Relaxed crystal structures

Rb2GeS3 (C2/m), relaxed in PBE:
{"group": "C2/m", "cell": {"a": 13.793, "b": 7.016, "c": 9.914, "beta": 125.65}, "sites": [["Rb", "4i", 0.0839, 0, 0.3677], ["Rb", "4i", 0.312, 0, 0.1851], ["Ge", "4i", 0.3809, 0, 0.8179], ["S", "4g", 0, 0.2579, 0], ["S", "4i", 0.2067, 0, 0.7766], ["S", "4i", 0.3856, 0, 0.6016]]}

Rb3GeTe3 (C2/m), relaxed in PBE:
{"group": "C2/m", "cell": {"a": 10.129, "b": 14.476, "c": 9.307, "beta": 116.58}, "sites": [["Rb", "4e", 0.25, 0.25, 0], ["Rb", "4h", 0, 0.3406, 0.5], ["Rb", "4i", 0.7933, 0, 0.3233], ["Ge", "4i", 0.1095, 0, 0.1412], ["Te", "4i", 0.3619, 0, 0.1231], ["Te", "8j", 0.0973, 0.148, 0.2974]]}

GeIrS (P21/c), relaxed in PBE:
{"group": "P2_1/c", "cell": {"a": 6.004, "b": 5.992, "c": 6.054, "beta": 110.99}, "sites": [["Ir", "4e", 0.2847, 0.0056, 0.2998], ["S", "4e", 0.342, 0.3754, 0.1893], ["Ge", "4e", 0.145, 0.6319, 0.3776]]}

Ge3Ir2S3 (R-3), no spin, relaxed in PBE:
{"group": "R-3", "cell": {"a": 11.868, "c": 7.328}, "sites": [["Ir", "3b", 0, 0, 0.5], ["Ir", "9d", 0.5, 0, 0.5], ["S", "18f", 0.1664, 0.9846, 0.329], ["Ge", "18f", 0.0667, 0.7938, 0.1324]]}

Rb4GeSe4 (P42/nmc), relaxed in PBE:
{"group": "P4_2/nmc", "origin": 2, "cell": {"a": 9.653, "c": 7.35}, "sites": [["Rb", "8g", 0.25, 0.0209, 0.5891], ["Ge", "2a", 0.75, 0.25, 0.75], ["Se", "8g", 0.25, 0.5427, 0.0687]]}

Cs3GeTe3 (C2/m), relaxed in PBE:
{"group": "C2/m", "cell": {"a": 10.486, "b": 15.074, "c": 9.613, "beta": 116.19}, "sites": [["Cs", "4e", 0.25, 0.25, 0], ["Cs", "4h", 0, 0.3359, 0.5], ["Cs", "4i", 0.7869, 0, 0.3216], ["Ge", "4i", 0.1058, 0, 0.1385], ["Te", "4i", 0.3523, 0, 0.1268], ["Te", "8j", 0.0927, 0.1421, 0.2906]]}

HfPtGe (F-43m), relaxed in PBE:
{"group": "F-43m", "cell": {"a": 6.181}, "sites": [["Hf", "4a", 0, 0, 0], ["Ge", "4b", 0.5, 0.5, 0.5], ["Pt", "4c", 0.25, 0.25, 0.25]]}
